Relaxed structures: amorphous Zr93Si7 oxide

A learned potential made each cell by melting and quenching, and DFT then relaxed it at 0 K.

A cell of the glass, with its volume free (O66Si2Zr31), relaxed in r2SCAN+rVV10:
99
Lattice="10.6735 0 0 0 10.6735 0 0 0 10.6735" pbc="T T T"
Zr 7.878 6.972 0.145
Zr 0.638 7.88 0.223
O 6.278 4.004 0.28
Zr 7.739 10.237 0.257
O 8.858 3.019 0.377
O 2.562 8.354 0.527
O 4.397 10.31 0.461
Zr 4.649 8.219 0.668
O 1.952 0.577 0.831
O 6.853 1.331 1.09
Zr 10.418 4.441 1.11
O 4.264 2.51 1.346
O 1.738 4.102 1.256
O 6.167 6.632 1.308
O 9.234 0.342 1.478
O 6.651 9.24 1.627
O 3.878 5.239 1.671
O 0.366 6.387 1.714
Zr 3.721 0.711 2.04
Zr 5.752 4.681 2.047
O 0.263 8.982 1.976
Zr 0.445 0.359 2.216
Zr 8.396 2.208 2.224
O 8.411 7.302 2.364
O 10.485 2.419 2.504
O 8.927 4.548 2.474
O 4.512 8.097 2.683
Zr 2.802 3.951 3.006
Zr 6.597 7.895 3.117
O 6.928 3.31 3.163
O 2.313 1.843 3.33
Zr 10.274 7.512 3.273
O 2.642 9.957 3.35
O 4.811 0.819 3.813
O 7.741 1.045 3.811
O 6.421 5.84 3.789
O 4.659 3.693 3.913
O 10.558 0.41 4.151
O 3.253 5.818 4.168
O 1.181 4.193 4.253
Zr 3.157 8.051 4.273
Zr 8.238 4.824 4.363
O 1.286 7.358 4.494
Zr 6.143 2.121 4.67
O 9.35 8.748 4.679
O 6.873 9.377 4.677
Zr 0.241 2.359 4.77
O 9.597 6.222 4.836
O 9.144 3.2 4.93
Zr 3.079 0.572 4.993
O 5.155 7.606 5.119
Zr 8.722 10.646 5.262
Zr 4.877 5.33 5.41
O 6.668 4.06 5.778
Zr 1.731 5.449 5.81
O 1.843 1.796 5.933
Si 6.289 8.513 5.898
O 3.043 9.413 5.877
O 7.065 1.092 6.221
O 4.403 1.575 6.339
O 3.374 4.182 6.276
O 9.972 1.194 6.436
O 3.141 6.843 6.504
O 7.326 7.43 6.478
Zr 9.442 7.668 6.454
O 0.47 9.159 6.672
O 1.019 4.029 7.196
O 0.581 6.677 7.218
O 5.691 9.286 7.184
O 8.751 9.589 7.163
O 8.909 5.692 7.342
O 5.412 5.658 7.353
Zr 2.084 8.278 7.43
Zr 2.865 2.606 7.614
Zr 5.801 0.689 7.697
Zr 7.121 4.509 7.858
Zr 10.451 10.653 7.924
O 1.637 0.94 8.388
O 6.14 2.809 8.413
O 8.883 3.454 8.44
Zr 10.468 5.069 8.466
Zr 5.455 7.366 8.457
O 3.618 8.882 8.688
O 4.108 1.204 8.963
O 3.367 3.747 9.228
O 7.005 6.108 9.172
O 0.971 9.195 9.228
O 6.689 0.467 9.443
O 9.485 0.974 9.474
Si 9.522 2.576 9.647
Zr 2.714 10.433 9.749
O 0.262 3.419 9.835
O 1.327 6.144 9.752
O 4.281 6.636 9.941
O 6.373 8.418 9.963
Zr 5.612 2.21 10.385
O 9.473 5.745 10.352
Zr 2.934 5.131 10.483
O 9.106 8.576 10.509

A cell of the glass, with its volume free (O68Si3Zr31), relaxed in r2SCAN+rVV10:
102
Lattice="10.8759 0 0 0 10.8759 0 0 0 10.8759" pbc="T T T"
Zr 5.841 5.414 0.144
O 7.97 10.739 0.16
O 4.07 1.292 0.303
O 1.934 3.703 0.445
Si 8.328 3.156 0.629
O 10 3.239 0.597
O 10.593 0.268 0.796
O 3.721 5.926 0.83
O 7.58 4.56 0.945
Zr 9.632 9.364 0.867
Zr 0.615 1.848 1.217
O 0.532 5.604 1.224
O 3.382 8.591 1.155
Zr 4.428 10.53 1.271
Si 7.721 0.445 1.678
O 6.098 6.733 1.73
O 0.451 8.616 1.708
O 7.91 2.046 1.77
O 8.833 7.706 1.915
O 2.338 0.206 2.229
Zr 2.239 4.858 2.194
O 6.299 10.786 2.246
Zr 10.584 6.817 2.514
Zr 4.287 7.143 2.559
O 8.811 10.54 2.612
O 2.254 2.769 2.775
O 2.2 6.988 2.881
Zr 1.984 9.104 3.031
O 4.471 1.211 3.131
O 10.839 1.701 3.2
O 9.197 5.483 3.226
Si 2.897 1.36 3.276
O 3.998 5.041 3.259
Zr 7.406 6.335 3.294
O 4.174 9.234 3.334
O 0.828 4.751 3.715
O 0.489 9.94 4.135
O 6.708 4.554 4.246
O 5.414 7.077 4.289
Zr 9.747 0.387 4.402
Zr 5.912 0.456 4.451
O 10.842 7.165 4.509
Zr 0.816 2.953 4.634
O 7.775 1.21 4.715
O 9.42 3.503 4.692
O 2.337 1.278 4.791
O 8.158 7.064 4.983
Zr 4.769 4.504 5.068
O 2.444 8.658 5.12
Zr 9.864 5.463 5.21
O 6.487 9.435 5.168
O 5.405 2.329 5.426
Zr 4.451 8.568 5.419
Zr 7.65 3.177 5.587
O 9.461 9.696 5.72
O 2.949 3.64 5.787
Zr 0.477 8.61 5.82
O 10.529 1.631 5.857
O 4.506 10.743 5.883
O 3.997 6.085 6.192
O 0.444 4.293 6.326
Zr 7.932 8.59 6.369
Zr 3.505 1.571 6.597
O 8.541 4.841 6.604
O 5.931 4.414 6.916
O 1.355 6.957 7.106
Zr 2.289 5.207 7.209
O 9.738 7.37 7.217
O 4.806 8.355 7.428
O 1.641 1.606 7.475
O 7.919 2.292 7.477
O 0.583 9.567 7.557
Zr 10.714 2.675 7.68
O 7.185 7.17 7.659
Zr 5.35 6.294 7.865
O 7.408 9.941 7.991
O 4.187 2.76 8.155
O 3.457 0.141 8.251
Zr 8.631 5.856 8.337
Zr 5.277 10.105 8.546
Zr 6.214 3.089 8.631
O 10.199 1.021 8.739
O 1.49 3.855 8.733
O 3.597 5.659 8.72
O 9.79 4.111 8.845
Zr 1.447 10.863 8.832
O 6.103 1.051 8.866
Zr 0.31 7.854 8.865
Zr 8.218 0.638 9.029
O 6.854 5.097 9.19
O 2.056 8.978 9.568
O 9.891 6.444 9.805
O 9.981 9.18 9.811
O 1.518 6.476 9.851
O 5.299 7.044 9.865
Zr 3.233 2.698 10.004
O 7.805 2.519 10.092
Zr 0.313 4.795 10.226
O 1.647 1.365 10.317
Zr 3.282 7.436 10.26
O 5.058 3.656 10.42
O 5.039 9.675 10.404

A cell of the glass, with its volume free (O66Si2Zr31), relaxed in r2SCAN+rVV10:
99
Lattice="10.7097 0 0 0 10.7097 0 0 0 10.7097" pbc="T T T"
O 5.471 4.457 0.241
O 3.024 4.845 0.326
Zr 9.587 6.062 0.303
O 2.685 7.497 0.251
O 2.006 10.348 0.312
O 10.618 7.929 0.51
Zr 5.793 0.905 0.609
O 8.25 8.919 0.565
O 10.649 2.174 0.828
O 7.891 1.055 1.332
O 3.902 1.354 1.291
O 0.124 4.795 1.326
O 5.734 9.804 1.269
Zr 4.078 3.476 1.534
O 5.411 6.888 1.522
O 8.342 6.454 1.817
Zr 6.827 8.241 1.841
Zr 1.422 8.403 1.792
Zr 9.265 10.267 1.764
O 2.017 2.976 1.89
O 5.916 2.505 2.003
Zr 2.349 0.795 2.432
O 8.61 3.713 2.395
O 0.501 10.149 2.412
Zr 10.649 3.149 2.654
O 3.089 9.448 2.684
O 4.223 4.544 3.092
Zr 7.44 2.279 3.188
O 8.178 9.211 3.175
O 9.321 1.272 3.34
O 0.945 7.216 3.258
Zr 8.416 5.494 3.592
O 1.027 1.84 3.899
O 6.784 6.901 3.888
O 3.814 7.192 3.879
Si 3.928 8.78 3.943
O 5.518 9.301 3.948
O 3.514 1.375 4.007
O 10.29 4.62 4.056
Zr 5.101 5.726 4.343
O 6.991 4.249 4.443
O 6.248 1.633 4.703
Zr 0.609 6.215 4.942
O 9.243 6.817 5.016
Zr 7.402 8.608 5.036
Zr 10.229 0.751 5.143
O 2.082 4.738 5.137
O 3.38 9.497 5.294
Zr 4.839 0.311 5.436
Zr 2.394 2.686 5.374
O 0.734 9.977 5.444
O 4.588 4.065 5.653
O 8.631 10.135 5.708
O 8.596 2.068 5.981
O 0.527 2.171 6.302
Zr 6.356 3.213 6.261
O 4.768 6.523 6.359
O 1.824 7.063 6.377
O 6.129 9.586 6.436
O 3.438 1.327 6.476
O 7.274 7.351 6.678
O 10.378 5.056 6.83
Zr 3.126 5.407 6.864
Zr 1.598 9.127 7.016
O 5.879 1.321 7.128
Zr 7.673 0.297 7.292
Zr 9.769 3.172 7.33
Zr 9.008 6.497 7.278
O 2.633 3.52 7.411
O 7.792 4.295 7.406
O 10.171 8.052 7.374
Zr 5.524 7.864 7.78
O 3.699 8.821 7.76
O 5.262 3.511 8.112
O 0.009 10.369 8.156
Zr 3.855 1.978 8.343
O 2.427 0.136 8.387
O 8.644 1.688 8.448
O 7.835 9.56 8.603
O 3.107 6.244 8.774
O 5.95 6.116 8.966
O 1.409 8.339 9.02
O 0.048 2.782 9.139
O 8.847 6.888 9.297
Zr 9.605 8.947 9.315
Zr 6.7 4.261 9.366
O 4.736 0.471 9.578
Zr 0.94 0.804 9.612
Si 1.86 6.909 9.611
O 0.74 5.744 9.738
Zr 3.494 9.548 9.695
O 5.072 8.261 9.779
O 2.522 2.314 9.869
O 6.804 2.28 10.075
O 8.659 4.251 10.188
Zr 8.837 2.16 10.403
O 9.85 0.063 10.47
Zr 1.321 3.838 10.629
Zr 4.58 6.302 10.583

A cell of the glass, with its volume free (O66Si2Zr31), relaxed in r2SCAN+rVV10:
99
Lattice="10.6158 0 0 0 10.6158 0 0 0 10.6158" pbc="T T T"
O 9.236 4.932 0.018
Zr 9.75 1.319 0.183
O 2.99 1.363 0.192
O 10.461 7.355 0.158
Zr 8.251 6.778 0.443
O 6.277 7.798 0.433
O 1.896 8.916 0.382
O 1.387 4.93 0.5
O 7.838 0.949 0.665
Zr 6.802 9.868 1.002
O 3.827 3.702 1.094
Zr 5.877 3.983 1.136
O 8.58 8.776 1.186
Zr 0.05 9.107 1.417
O 3.181 6.59 1.539
O 4.63 9.641 1.57
O 9.521 2.612 1.828
Zr 10.332 4.526 1.785
O 0.111 0.441 1.883
O 5.774 1.947 1.863
Zr 3.781 1.796 2.104
Zr 4.821 7.611 2.109
O 1.646 3.107 2.427
O 5.387 5.587 2.392
O 8.972 6.087 2.362
O 7.34 3.953 2.558
Zr 2.879 4.837 2.765
Zr 7.783 1.908 2.852
O 6.752 7.739 2.888
O 7.18 10.504 2.901
O 0.975 5.724 2.954
O 1.127 8.412 2.989
O 2.677 0.522 3.117
Zr 7.195 5.851 3.647
Zr 0.578 1.825 3.658
O 4.096 3.106 3.664
O 10.078 3.774 3.936
O 4.067 7.882 4.022
Zr 2.594 9.401 4.115
O 9.264 1.357 4.234
Zr 0.172 7.029 4.297
O 9.356 8.505 4.294
Zr 7.244 9.18 4.426
O 3.192 5.376 4.631
O 1.012 0.143 4.84
O 6.943 2.235 4.791
O 5.953 4.969 4.993
O 8.831 5.787 5.098
O 5.61 10.081 5.056
O 6.704 7.306 5.298
Zr 5.166 3.053 5.374
Si 9.854 4.507 5.355
O 1.643 2.679 5.509
O 1.328 8.184 5.5
O 0.563 5.397 5.713
Zr 4.607 6.453 5.753
Zr 10.214 9.76 5.907
O 8.236 10.267 5.854
O 3.092 9.999 5.967
Zr 8.404 1.648 6.239
O 4.242 1.567 6.399
O 9.424 3.492 6.518
Zr 2.158 4.434 6.731
O 10.225 1.042 6.825
Zr 2.04 1.057 6.799
O 4.259 4.336 6.79
O 2.902 6.422 6.902
Zr 5.143 10.33 6.914
Zr 7.884 7.031 7.008
O 9.611 8.06 6.984
O 4.539 8.303 7.042
O 6.611 3.36 7.43
Zr 2.515 8.383 7.38
O 6.827 8.842 7.532
O 0.88 9.746 7.617
O 6.799 0.914 7.726
O 5.927 6.288 7.723
O 8.614 5.477 7.952
O 2.424 2.592 8.094
O 3.298 10.381 8.341
O 0.958 4.636 8.361
Si 6.884 2.254 8.635
Zr 5.313 4.604 8.603
O 1.232 7.371 8.644
Zr 9.703 4.117 8.768
Zr 10.201 8.457 8.917
Zr 5.78 8.02 9.014
O 8.476 2.367 9.053
O 8.216 7.658 9.217
O 3.475 4.961 9.399
O 3.735 7.897 9.542
O 5.824 2.79 9.757
O 5.578 9.968 9.772
Zr 2.293 3.326 10.012
O 0.327 2.722 10.052
O 10.177 10.103 10.076
O 6.459 5.315 10.308
Zr 3.496 10.021 10.309
Zr 2.081 6.753 10.402

A cell of the glass, with its volume free (O68Si3Zr31), relaxed in r2SCAN+rVV10:
102
Lattice="10.8482 0 0 0 10.8482 0 0 0 10.8482" pbc="T T T"
Zr 2.608 4.566 0.139
Zr 3.982 7.958 0.164
O 4.501 3.728 0.455
O 1.957 0.265 0.634
Zr 8.938 1.942 0.598
O 0.148 8.645 0.609
O 9.574 6.106 0.849
Zr 7.525 6.441 0.825
O 7.657 0.114 1.044
O 5.564 7.227 1.135
Zr 9.046 9.414 1.23
O 1.122 3.906 1.407
O 5.206 1.311 1.519
Zr 1.038 1.832 1.652
O 2.963 8.789 1.695
O 9.353 3.432 1.937
O 6.678 4.866 1.919
Zr 3.555 10.808 1.943
O 10.121 0.702 2.028
O 3.39 5.138 2.112
O 5.39 9.769 2.071
O 2.987 2.025 2.317
Zr 10.541 5.167 2.253
O 7.849 7.906 2.26
Zr 4.394 3.413 2.534
Zr 1.064 8.671 2.549
O 1.135 6.613 2.612
O 7.944 1.762 2.969
Zr 6.3 0.566 3.146
Zr 5.963 8.125 3.076
O 9.975 8.944 3.098
O 1.825 10.546 3.247
Zr 7.643 3.842 3.305
O 0.719 2.294 3.635
O 9 5.469 3.61
O 5.837 2.607 3.9
Zr 2.771 6.113 3.896
O 4.401 7.194 3.866
O 4.328 0.076 4.025
O 7.052 9.754 4.001
Zr 9.706 1.548 4.111
O 3.301 4.025 4.328
O 1.857 8.262 4.468
O 0.608 4.773 4.609
O 7.049 7.409 4.849
Zr 8.75 8.841 4.803
O 9.294 10.707 4.934
O 8.73 3.281 5.032
O 6.506 4.771 4.96
Zr 2.77 10.17 5.03
Zr 1.746 3.176 5.248
Zr 9.71 5.183 5.552
O 10.145 7.338 5.666
Si 6.655 6.165 5.806
O 10.762 1.884 5.909
O 2.506 6.196 5.949
O 2.288 1.101 6.109
Zr 6.32 2.924 6.147
O 0.726 10.031 6.112
O 7.06 1.054 6.379
Zr 1.108 7.918 6.482
O 4.479 2.746 6.619
Si 0.708 0.711 6.662
O 8.018 5.926 6.701
O 5.351 6.315 6.709
O 2.996 8.897 6.684
O 8.022 9.348 6.932
O 5.372 10.087 7.206
O 1.769 3.399 7.306
Si 6.912 10.56 7.275
O 10.123 4.425 7.4
Zr 3.635 6.119 7.679
O 6.906 3.758 7.905
O 1.677 6.853 8.116
O 0.333 0.982 8.216
Zr 3.292 2.245 8.2
Zr 3.854 9.53 8.401
O 0.054 8.901 8.474
O 2.722 0.327 8.645
Zr 8.545 5.077 8.588
O 4.006 4.507 8.854
Zr 8.883 8.971 8.89
O 7.271 10.679 8.895
Zr 0.299 3.26 8.981
O 9.481 6.892 8.997
O 4.349 7.573 8.963
O 5.052 1.816 9.261
O 9.215 3.512 9.719
Zr 5.822 3.732 9.769
O 0.782 5.039 9.817
Zr 0.673 7.175 9.832
O 2.213 8.905 9.773
Zr 0.91 10.511 9.817
O 2.201 2.82 9.864
O 6.986 5.461 9.944
O 9.629 10.387 10.206
O 4.656 9.919 10.387
Zr 6.092 0.534 10.543
O 8.01 8.332 10.61
O 10.834 1.849 10.659
O 7.072 2.406 10.741
O 2.51 6.573 10.798

A cell of the glass, with its volume free (O66Si2Zr31), relaxed in r2SCAN+rVV10:
99
Lattice="10.6828 0 0 0 10.6828 0 0 0 10.6828" pbc="T T T"
O 6.503 8.975 0.133
Zr 5.892 0.259 0.222
O 1.742 3.017 0.293
O 0.819 6.985 0.45
O 3.869 0.806 0.511
O 9.683 2.132 0.593
O 4.651 3.774 0.602
O 1.054 10.543 0.587
O 9.457 9.032 0.68
O 2.941 5.803 0.779
O 7.881 0.197 1.034
O 8.427 6.896 1.153
O 7.497 4.04 1.292
O 2.668 8.553 1.551
Zr 4.759 5.665 1.681
O 5.941 1.755 1.804
Zr 8.009 2.043 1.93
Zr 9.103 5.157 1.863
Zr 7.672 8.731 1.888
Zr 4.086 2.322 2.002
Zr 0.521 2.592 2.087
O 0.613 4.83 2.068
Zr 1.691 6.588 2.339
O 5.89 7.326 2.274
O 2.159 1.421 2.528
O 10.127 0.758 2.626
Zr 1.276 10.009 2.629
O 5.858 9.955 2.583
O 9.351 3.337 3.002
O 4.398 4.159 3.037
Zr 4.358 8.618 3.005
O 3.52 6.683 3.209
O 0.67 8.054 3.287
O 8.802 8.997 3.638
O 7.58 1.192 3.716
O 3.049 10.078 3.681
O 9.301 5.827 3.795
O 4.337 1.775 4.059
O 1.092 2.938 4.128
Zr 5.907 0.296 4.542
Zr 9.279 0.275 4.555
O 0.712 10.658 4.555
Zr 2.305 1.263 4.846
Zr 10.155 4.036 4.862
Zr 10.036 7.411 4.888
O 5.202 8.792 4.863
Zr 4.592 3.97 5.026
O 6.095 5.45 5.216
O 0.714 5.687 5.344
O 9.476 2.102 5.487
O 7.471 10.495 5.773
O 6.073 2.957 5.892
O 3.615 5.595 5.947
O 3.189 2.908 6.06
Zr 5.157 7.082 6.099
O 8.625 7.807 6.181
O 5.05 0.542 6.413
O 8.998 4.656 6.395
O 0.772 8.024 6.392
O 2.55 10.561 6.46
O 9.853 10.375 6.624
O 1.001 2.138 6.741
Zr 7.093 4.532 6.898
Zr 1.964 6.349 6.946
O 3.422 7.904 6.94
Zr 8.036 9.29 7.343
Si 2.272 2.908 7.407
O 6.002 8.701 7.446
Zr 0.944 9.784 7.415
Zr 9.659 1.736 7.537
O 7.8 2.499 7.606
Zr 4.16 9.777 7.594
O 6.067 6.225 7.688
Zr 5.948 1.814 7.836
O 1.994 4.379 8.048
O 5.503 3.722 8.3
O 3.103 2.04 8.497
O 10.492 5.988 8.501
O 10.227 3.323 8.681
O 8.55 0.116 8.789
O 5.311 0.155 8.935
O 0.377 0.786 8.922
Si 9.539 4.722 8.942
O 7.932 4.848 8.947
O 2.524 10.008 8.938
O 2.277 6.618 9.017
O 8.114 7.91 8.955
O 0.344 8.704 9.149
Zr 6.069 7.544 9.366
O 4.239 8.334 9.567
O 6.639 1.985 9.994
Zr 2.185 1.161 10.053
Zr 6.308 3.971 10.147
Zr 1.468 5.065 10.12
Zr 9.699 7.421 10.102
Zr 2.303 8.32 10.165
Zr 9.706 0.181 10.52
O 9.928 5.04 10.573
O 5.801 5.97 10.581
